Relaxed surfaces of CGeCr2 (R-3m)

Miller indices refer to the conventional cell with roughly a = 3.0 Å, c = 18.7 Å. A slab's termination, or an adsorbate's site, needn't be the most stable one. Unless it was free, the lattice is the bulk crystal's, which may come from another functional.

A (10-14) slab (10 C, 20 Cr and 10 Ge atoms), relaxed in r2SCAN:
40
Lattice="3.0167 0 0 0 14.105 0 0 0 23.8639" pbc="T T F"
Cr 1.508 1.307 7.207
Cr 1.508 8.36 7.207
Ge 0 6.149 7.345
Ge 0 13.202 7.345
C 0 2.641 7.391
C 0 9.693 7.391
Cr 1.508 3.95 7.697
Cr 1.508 11.003 7.697
Cr 0 2.571 9.446
Cr 0 9.623 9.446
Ge 1.508 0.358 9.652
C 1.508 3.926 9.67
Ge 1.508 7.41 9.652
C 1.508 10.979 9.67
Cr 0 5.232 9.925
Cr 0 12.284 9.925
Cr 1.508 3.825 11.69
Cr 1.508 10.878 11.69
Ge 0 1.635 11.932
C 0 5.162 11.932
Ge 0 8.688 11.932
C 0 12.214 11.932
Cr 1.508 6.498 12.174
Cr 1.508 13.551 12.174
Cr 0 5.091 13.939
Cr 0 12.144 13.939
Ge 1.508 2.913 14.212
C 1.508 6.397 14.194
Ge 1.508 9.966 14.212
C 1.508 13.45 14.194
Cr 0 0.7 14.418
Cr 0 7.752 14.418
Cr 1.508 6.373 16.167
Cr 1.508 13.426 16.167
C 0 0.63 16.473
Ge 0 4.174 16.519
C 0 7.683 16.473
Ge 0 11.226 16.519
Cr 1.508 1.964 16.657
Cr 1.508 9.016 16.656

A (10-17) slab (12 C, 24 Cr and 12 Ge atoms, net moment 3.7 μB), relaxed in r2SCAN:
48
Lattice="3.0167 0 0 0 17.2933 0 0 0 25.6134" pbc="T T F"
Cr 1.508 1.179 7.242
C 0 17.177 7.264
Cr 1.508 15.843 7.463
Ge 1.508 5.326 8.123
Ge 0 13.816 8.193
Cr 0 3.217 8.994
C 1.508 1.855 9.091
C 0 10.539 9.124
Cr 1.508 11.86 9.118
Cr 0 0.487 9.278
Cr 1.508 9.205 9.264
Ge 0 6.998 9.702
Ge 1.508 15.695 10.071
Cr 1.508 4.997 10.801
Cr 0 13.675 10.923
C 0 3.67 10.969
C 1.508 12.338 11.034
Cr 1.508 2.329 11.065
Cr 0 10.997 11.128
Ge 1.508 8.947 11.84
Ge 0 0.267 11.91
Cr 0 6.901 12.584
C 1.508 5.527 12.742
Cr 1.508 15.497 12.726
Cr 0 4.201 12.888
C 0 14.171 12.872
Cr 1.508 12.797 13.03
Ge 1.508 2.138 13.704
Ge 0 10.751 13.773
Cr 0 0.076 14.549
Cr 1.508 8.701 14.486
C 0 7.36 14.579
C 1.508 16.028 14.644
Cr 1.508 6.023 14.691
Cr 0 14.701 14.813
Ge 0 4.003 15.542
Ge 1.508 12.7 15.911
Cr 1.508 1.918 16.335
Cr 0 10.493 16.349
C 0 0.55 16.522
Cr 0 7.838 16.495
C 1.508 9.159 16.49
Cr 1.508 16.481 16.62
Ge 1.508 5.882 17.42
Ge 0 14.372 17.491
Cr 0 3.855 18.15
C 1.508 2.521 18.349
Cr 0 1.226 18.371
